Relaxed crystal structures

K2CrF4 (I4/mmm), relaxed in r2SCAN+U:
{"group": "I4/mmm", "cell": {"a": 3.967, "c": 14.141}, "sites": [["K", "4e", 0, 0, 0.3468], ["Cr", "2a", 0, 0, 0], ["F", "4c", 0, 0.5, 0], ["F", "4e", 0, 0, 0.1635]]}
